Relaxed structures: Fd-3m La2Zr2O7(110) on P-4m2 HgCdTe2(112) [zincblende (110)]

2 cells of La2Zr2O7(110) on 3 of HgCdTe2(112), with [001] along [20-1]; the film is strained by +5.0% and +4.7% in the plane and −2.8% along its normal. The learned potential PET-MAD placed the film on the substrate, for up to three pairs of terminations. DFT then relaxed up to 6 Å on each side of the interface, with the rest of the substrate held and the rest of the film rigid, and the same atoms of each slab alone.

The interface (30 Cd, 30 Hg, 40 La, 140 O, 60 Te and 40 Zr atoms), relaxed in r2SCAN+rVV10:
340
Lattice="6.518 9.2441 0 -13.0359 9.2441 0 0 0 56" pbc="T T F"
Te -1.794 2.278 7.298
Te -8.264 6.883 7.253
Te -1.746 6.883 7.253
Te 4.772 6.883 7.253
Te -8.312 11.522 7.298
Te -1.794 11.522 7.298
Cd -0.439 4.57 8.099
Hg -6.967 9.223 8.072
Hg -0.449 9.223 8.072
Hg 6.069 9.223 8.072
Cd -6.957 13.814 8.099
Cd -0.439 13.814 8.099
Hg -9.629 6.884 9.693
Hg -3.111 6.884 9.693
Hg 3.407 6.884 9.693
Cd -9.721 11.493 9.738
Cd -3.203 11.493 9.738
Cd 3.315 11.493 9.738
Te -11.357 9.176 9.848
Te -4.839 9.176 9.848
Te 1.679 9.176 9.848
Te -4.815 4.575 9.851
Te 1.703 4.575 9.851
Te -4.815 13.819 9.851
Te -1.629 2.227 12.115
Hg 0 4.543 12.12
Te -8.147 6.859 12.125
Te -1.629 6.859 12.125
Cd -6.518 9.165 12.12
Cd 0 9.165 12.12
Te -8.147 11.471 12.115
Te -1.629 11.471 12.115
Hg -6.518 13.787 12.12
Hg 0 13.787 12.12
Te -8.147 16.103 12.125
Cd -6.518 18.409 12.12
Te -4.888 4.561 14.436
Te 1.629 4.561 14.436
Cd -3.259 6.867 14.431
Cd 3.259 6.867 14.431
Te -11.406 9.173 14.426
Te -4.888 9.173 14.426
Te 1.63 9.173 14.426
Hg -9.777 11.489 14.431
Hg -3.259 11.489 14.431
Hg 3.259 11.489 14.431
Te -4.888 13.805 14.436
Cd -3.259 16.111 14.431
Te -1.629 2.263 16.747
Cd 0 4.569 16.742
Te -8.147 6.875 16.737
Te -1.629 6.875 16.737
Hg -6.518 9.191 16.742
Hg 0 9.191 16.742
Te -8.147 11.508 16.747
Te -1.629 11.508 16.747
Cd -6.518 13.814 16.742
Cd 0 13.814 16.742
Te -8.147 16.12 16.737
Hg -6.518 18.436 16.742
Te -4.888 4.578 19.048
Te 1.629 4.578 19.048
Te -4.888 13.822 19.048
Hg -3.259 6.894 19.053
Hg 3.259 6.894 19.053
Te -11.406 9.21 19.058
Te -4.888 9.21 19.058
Te 1.63 9.21 19.058
Cd -9.777 11.516 19.053
Cd -3.259 11.516 19.053
Cd 3.259 11.516 19.053
Hg -3.259 16.138 19.053
Te -1.629 2.28 21.359
Hg 0 4.596 21.364
Te -8.147 6.912 21.369
Te -1.629 6.912 21.369
Cd -6.518 9.218 21.364
Cd 0 9.218 21.364
Te -8.147 11.524 21.359
Te -1.629 11.524 21.359
Hg -6.518 13.84 21.364
Hg 0 13.84 21.364
Te -8.148 16.156 21.369
Cd -6.518 18.462 21.364
Te -4.888 4.614 23.68
Te 1.629 4.614 23.68
Cd -3.259 6.92 23.675
Cd 3.259 6.92 23.675
Te -11.406 9.226 23.67
Te -4.888 9.226 23.67
Te 1.63 9.226 23.67
Hg -9.777 11.542 23.675
Hg -3.259 11.542 23.675
Hg 3.259 11.542 23.675
Te -4.888 13.858 23.68
Cd -3.259 16.164 23.675
Hg -6.854 9.342 25.741
Te -1.467 2.3 25.834
Te -1.36 11.501 25.785
Te -7.993 16.095 25.819
Te -8.063 6.841 25.92
Cd -6.451 13.703 26.041
Cd -6.307 4.545 26.122
Cd 0.101 4.688 26.075
Te -1.688 6.849 26.136
Hg 0.102 9.011 26.095
Hg -12.846 9.22 26.118
Te -8.397 11.605 26.175
Te -4.6 9.455 27.446
Hg -3.657 16.37 27.617
Cd -3.481 2.51 27.654
Hg 3.486 7.314 27.918
Cd -3.031 11.98 27.863
Hg -4.091 6.895 28.144
Cd -10.286 11.264 28.339
Te -4.888 13.957 28.289
Te 1.721 9.419 28.356
Te 0.928 4.14 28.733
Te -5.126 4.463 28.704
Te -11.821 8.984 28.704
O 3.067 6.613 29.914
O -3.319 11.478 29.925
La -0.416 7.157 30.05
O -1.118 9.308 29.969
O -7.49 13.733 30.105
Zr -3.137 9.482 30.235
La -6.623 11.409 30.169
O -9.136 11.562 30.193
O -2.808 7.226 30.367
Zr -9.393 13.97 30.415
O -5.227 9.263 30.668
O -0.996 5.342 31.685
O 0.769 8.015 31.838
O 2.474 3.813 31.893
O -7.612 10.044 31.893
La 0.144 10.445 31.94
O 2.591 10.583 31.92
O -5.648 12.558 31.9
O -3.885 15.186 31.939
O 1.134 1.672 32.008
Zr -3.21 6.011 32.047
La 3.375 8.107 31.972
O -2.717 10.015 32.044
Zr -9.829 10.795 32.041
La -3.196 12.779 31.983
La -6.38 15.063 31.958
O -7.331 17.241 31.988
Zr 0.247 3.618 32.137
O -5.177 6.543 32.091
Zr -6.297 8.357 32.116
O -0.844 12.569 32.081
O -8.874 14.927 32.088
O -3.688 4.397 33.208
O -10.223 9.091 33.208
O -1.055 2.652 33.29
O -7.621 7.195 33.288
O -2.6 7.192 33.489
La -6.529 4.761 33.587
Zr -9.765 6.927 33.616
O -5.373 9.184 33.616
La -12.914 9.265 33.577
Zr 3.235 11.502 33.628
O -9.075 11.77 33.605
O 0.954 4.631 33.694
Zr 3.281 4.671 33.724
La 0.148 7.021 33.834
Zr -3.129 9.397 33.904
La -6.497 11.718 33.86
O 2.738 6.741 34.077
O -1.063 9.498 34.105
O 3.824 9.506 34.099
O 1.213 11.337 34.127
O -3.684 11.377 34.131
O -7.597 14.044 34.144
O -2.67 14.157 34.129
O -5.333 16.013 34.103
O -2.697 3.096 35.623
La 0.041 3.5 35.623
O -5.644 5.842 35.624
La -3.22 5.81 35.623
O -0.796 5.777 35.624
O -9.215 7.718 35.623
La -6.477 8.122 35.623
Zr 3.299 8.123 35.625
O -3.742 8.526 35.622
O 1.149 8.537 35.623
La -9.738 10.432 35.623
O -7.314 10.399 35.624
Zr 0.04 10.431 35.624
O -12.162 10.464 35.624
O -1.07 12.33 35.626
Zr -3.218 12.745 35.625
O -10.26 13.148 35.622
O -5.369 13.16 35.623
Zr -6.478 15.053 35.624
O -7.588 16.952 35.626
O 2.793 6.744 37.153
O -1.086 9.497 37.157
O 3.802 9.498 37.157
O -3.725 11.366 37.153
O 1.168 11.372 37.152
O -7.604 14.119 37.157
O -2.716 14.12 37.157
O -5.35 15.994 37.152
Zr -3.22 2.344 37.477
La -6.478 4.654 37.477
Zr -9.738 6.966 37.477
La 0.041 6.966 37.476
La -12.996 9.277 37.477
Zr -3.219 9.276 37.477
La -6.477 11.588 37.476
Zr -9.737 13.898 37.477
O -1.087 2.561 37.8
O -3.722 4.432 37.802
O 1.168 4.436 37.802
O -7.605 7.183 37.8
O -2.717 7.187 37.8
O -10.24 9.054 37.802
O -5.35 9.058 37.802
O -9.235 11.809 37.8
Zr 0.04 3.498 39.331
O -1.07 5.396 39.333
Zr -3.218 5.811 39.332
O -5.369 6.226 39.33
Zr -6.478 8.12 39.331
La 3.298 8.121 39.33
O 0.874 8.153 39.331
O -7.588 10.019 39.333
O -2.697 10.029 39.33
Zr -9.736 10.434 39.332
La 0.041 10.433 39.33
O -11.887 10.849 39.33
O 2.776 10.837 39.329
La -3.22 12.743 39.33
O -0.796 12.71 39.331
O -5.644 12.775 39.331
O -9.215 14.651 39.33
La -6.477 15.056 39.33
O -3.742 15.46 39.329
O -7.314 17.333 39.331
O -1.086 2.564 40.864
O -3.725 4.433 40.86
O 1.168 4.439 40.859
O -7.604 7.186 40.864
O -2.716 7.187 40.864
O -10.243 9.055 40.86
O -5.35 9.061 40.859
O -9.234 11.809 40.864
Zr -3.219 2.343 41.184
La -6.477 4.655 41.183
Zr -9.737 6.965 41.184
La 0.039 6.965 41.184
La -12.995 9.277 41.183
Zr -3.22 9.277 41.185
La -6.478 11.588 41.184
Zr -9.738 13.9 41.185
O 2.796 6.743 41.509
O -1.087 9.494 41.507
O 3.801 9.498 41.507
O -3.722 11.365 41.509
O 1.168 11.37 41.509
O -7.605 14.117 41.507
O -2.717 14.12 41.507
O -5.35 15.992 41.509
O -2.697 3.096 43.037
La 0.041 3.5 43.037
O -5.644 5.842 43.038
La -3.22 5.81 43.037
O -0.796 5.777 43.038
O -9.215 7.718 43.037
La -6.477 8.122 43.037
Zr 3.299 8.123 43.039
O -3.742 8.526 43.036
O 1.149 8.537 43.037
La -9.738 10.432 43.037
O -7.314 10.399 43.038
Zr 0.04 10.431 43.038
O -12.162 10.464 43.038
O -1.07 12.33 43.04
Zr -3.218 12.745 43.039
O -10.26 13.148 43.036
O -5.369 13.16 43.037
Zr -6.478 15.053 43.038
O -7.588 16.952 43.04
O 2.768 6.735 44.547
O -1.082 9.475 44.543
O 3.816 9.51 44.539
O 1.177 11.307 44.549
O -3.75 11.357 44.547
O -7.6 14.098 44.543
O -2.702 14.132 44.539
O -5.341 15.929 44.549
La 0.14 7.013 44.815
Zr -3.135 9.369 44.771
La -6.378 11.634 44.815
Zr -9.653 13.991 44.771
La -0.024 0.128 45.123
O 1.155 4.544 45.115
La -6.542 4.75 45.123
O -2.645 7.211 45.12
O -5.363 9.166 45.115
Zr 3.236 11.483 45.081
O -9.163 11.833 45.12
Zr -3.282 16.105 45.081
O -1.138 2.553 45.47
O -3.71 4.368 45.461
O -7.656 7.175 45.47
O -10.228 8.99 45.461
O 1.309 1.863 46.553
Zr 0.256 3.671 46.636
Zr -3.199 6.026 46.595
O -5.209 6.485 46.553
Zr -6.262 8.293 46.636
O -2.699 10.015 46.649
Zr -9.717 10.648 46.595
O -0.915 12.548 46.604
O -9.217 14.637 46.649
O -7.433 17.17 46.604
La 0.093 10.425 46.709
La -6.425 15.047 46.709
O -1.078 5.402 46.805
O 0.713 7.984 46.776
La 3.281 8.029 46.827
O -7.596 10.024 46.805
O 2.534 10.534 46.767
O -5.805 12.606 46.776
La -3.237 12.651 46.827
O -3.984 15.156 46.767
O 1.323 4.354 48.193
O -2.727 7.166 48.22
O -5.195 8.976 48.193
O -9.245 11.788 48.22
Zr 3.372 4.827 48.451
La -0.392 7.037 48.523
Zr -3.146 9.45 48.451
La -6.91 11.659 48.523
O -1.065 9.214 48.749
O -7.583 13.836 48.749
O 2.879 6.717 48.792
O -3.639 11.339 48.792

The strained slab of Fd-3m La2Zr2O7(110) alone (40 La, 140 O and 40 Zr atoms), relaxed in r2SCAN+rVV10:
220
Lattice="6.518 9.2441 0 -13.0359 9.2441 0 0 0 33.6" pbc="T T F"
O 1.944 5.58 7.302
O -1.081 9.292 7.475
O -3.845 11.318 7.478
O -7.497 13.773 7.576
La -0.287 7.012 7.662
La -6.621 11.51 7.738
Zr -3.152 9.461 7.771
O -9.153 11.628 7.841
Zr -9.542 13.777 7.947
O -2.707 7.185 7.998
O -5.233 8.971 8.023
O -0.944 5.215 9.152
O 0.795 8.009 9.411
O -7.513 10.075 9.445
O 1.111 1.636 9.52
O 4 5.737 9.489
La 0.055 10.417 9.488
O 2.556 10.564 9.488
O -5.712 12.63 9.486
La -3.271 12.717 9.458
La -6.509 15.049 9.484
O -3.926 15.157 9.473
O 2.464 3.71 9.572
Zr -3.223 6.035 9.588
Zr -6.291 8.321 9.604
O -2.694 10.01 9.561
Zr -9.839 10.819 9.591
O -0.913 12.549 9.604
O -7.384 17.257 9.56
O -5.181 6.482 9.703
La 3.354 8.203 9.68
Zr 0.26 3.6 9.761
O -3.61 4.35 10.734
O -7.653 7.178 10.769
O -10.243 9.067 10.754
O -1.016 2.629 10.919
O -2.574 7.181 11.06
La -12.854 9.246 11.123
O -5.345 9.154 11.108
Zr -3.285 16.151 11.129
La -6.648 4.755 11.151
Zr 3.194 11.546 11.189
O -9.039 11.746 11.192
O 0.938 4.676 11.28
Zr 3.289 4.683 11.283
La 0.132 7.033 11.421
Zr -3.152 9.377 11.442
La -6.522 11.666 11.397
O -7.645 14.104 11.637
O 2.751 6.746 11.65
O -1.076 9.498 11.652
O 3.782 9.491 11.654
O -3.691 11.357 11.67
O 1.19 11.352 11.69
O -2.674 14.142 11.672
O -5.354 16.011 11.659
O -2.711 3.093 13.175
La 0.026 3.497 13.176
O -5.658 5.839 13.177
La -3.234 5.806 13.176
O -0.81 5.774 13.176
O -9.229 7.715 13.175
O 5.434 7.704 13.178
La -6.492 8.119 13.176
Zr 3.285 8.119 13.177
O -3.756 8.523 13.175
O 1.134 8.534 13.176
La -9.752 10.428 13.176
O -7.328 10.396 13.176
Zr 0.026 10.427 13.177
O -12.176 10.461 13.177
O -1.084 12.326 13.178
Zr -3.233 12.741 13.177
O -10.274 13.145 13.175
O -5.384 13.156 13.176
Zr -6.492 15.049 13.177
O 2.778 6.74 14.705
O -1.101 9.493 14.709
O 3.788 9.494 14.71
O -3.74 11.362 14.705
O 1.153 11.368 14.705
O -7.619 14.115 14.709
O -2.73 14.116 14.71
O -5.364 15.99 14.705
Zr -3.234 2.341 15.03
La -6.493 4.651 15.029
Zr -9.752 6.963 15.03
La 0.027 6.963 15.028
La -13.011 9.273 15.029
Zr -3.234 9.273 15.03
La -6.491 11.585 15.028
Zr -9.752 13.895 15.03
O -1.101 2.558 15.353
O -3.736 4.429 15.355
O 1.154 4.433 15.354
O -7.619 7.18 15.353
O -2.731 7.184 15.352
O -10.254 9.051 15.355
O -5.364 9.055 15.354
O -9.249 11.806 15.352
Zr 0.026 3.494 16.884
O -1.084 5.393 16.885
O 3.807 5.404 16.882
Zr -3.233 5.808 16.884
O -5.384 6.223 16.883
Zr -6.492 8.116 16.884
O 0.86 8.15 16.884
La 3.284 8.117 16.883
O -7.602 10.015 16.885
O -2.711 10.026 16.882
Zr -9.751 10.43 16.884
La 0.026 10.43 16.883
O -11.902 10.845 16.883
O 2.762 10.834 16.882
La -3.234 12.739 16.883
O -0.81 12.707 16.883
O -5.658 12.772 16.884
La -6.492 15.052 16.883
O -3.756 15.456 16.882
O -7.328 17.329 16.883
O -1.101 2.56 18.416
O -3.74 4.429 18.412
O 1.153 4.435 18.412
O -7.619 7.182 18.416
O -2.73 7.183 18.417
O -10.258 9.051 18.412
O -5.364 9.057 18.412
O -9.248 11.805 18.417
Zr -3.234 2.339 18.737
La -6.491 4.651 18.735
Zr -9.752 6.962 18.737
La 0.025 6.962 18.736
La -13.009 9.274 18.735
Zr -3.234 9.274 18.737
La -6.493 11.584 18.736
Zr -9.752 13.896 18.737
O 2.781 6.74 19.062
O -1.101 9.491 19.06
O 3.787 9.495 19.059
O -3.736 11.362 19.062
O 1.154 11.366 19.061
O -7.619 14.113 19.06
O -2.731 14.117 19.059
O -5.364 15.988 19.061
O -2.711 3.093 20.589
La 0.026 3.497 20.59
O -5.658 5.839 20.591
La -3.234 5.806 20.59
O -0.81 5.774 20.59
O -9.229 7.715 20.589
O 5.434 7.704 20.592
La -6.492 8.119 20.59
Zr 3.285 8.119 20.591
O -3.756 8.523 20.589
O 1.134 8.534 20.59
La -9.752 10.428 20.59
O -7.328 10.396 20.59
Zr 0.026 10.427 20.591
O -12.176 10.461 20.591
O -1.084 12.326 20.592
Zr -3.233 12.741 20.591
O -10.274 13.145 20.589
O -5.384 13.156 20.59
Zr -6.492 15.049 20.591
O 2.753 6.732 22.099
O -1.096 9.472 22.095
O 3.802 9.506 22.091
O 1.162 11.303 22.101
O -3.764 11.354 22.099
O -7.614 14.094 22.095
O -2.716 14.128 22.091
O -5.356 15.926 22.101
Zr -3.149 9.365 22.323
Zr -9.667 13.987 22.323
La 0.126 7.009 22.367
La -6.393 11.631 22.367
Zr 3.222 11.48 22.633
Zr -3.296 16.102 22.633
La -0.039 0.124 22.675
O 1.141 4.54 22.667
La -6.556 4.746 22.675
O -2.659 7.208 22.672
O -5.377 9.162 22.667
O -9.177 11.83 22.672
O -1.152 2.549 23.022
O -3.724 4.364 23.013
O -7.67 7.171 23.022
O -10.242 8.986 23.013
O 1.294 1.859 24.106
Zr -3.213 6.023 24.147
O -5.224 6.481 24.106
Zr -9.731 10.645 24.147
Zr 0.241 3.668 24.188
Zr -6.277 8.29 24.188
O -2.713 10.011 24.202
O -0.929 12.545 24.156
O -9.231 14.634 24.202
O -7.447 17.167 24.156
O 0.699 7.98 24.328
La 0.078 10.421 24.261
O 2.52 10.531 24.319
O -5.819 12.602 24.328
La -6.44 15.043 24.261
O -3.998 15.153 24.319
O -1.093 5.398 24.358
La 3.267 8.025 24.379
O -7.61 10.02 24.358
La -3.251 12.647 24.379
O 1.309 4.35 25.745
O -5.209 8.972 25.745
O -2.741 7.162 25.773
O -9.259 11.784 25.773
Zr 3.357 4.824 26.003
Zr -3.161 9.446 26.003
La -0.406 7.034 26.076
La -6.924 11.656 26.076
O 2.865 6.713 26.345
O -1.08 9.211 26.302
O -3.653 11.335 26.345
O -7.598 13.833 26.302
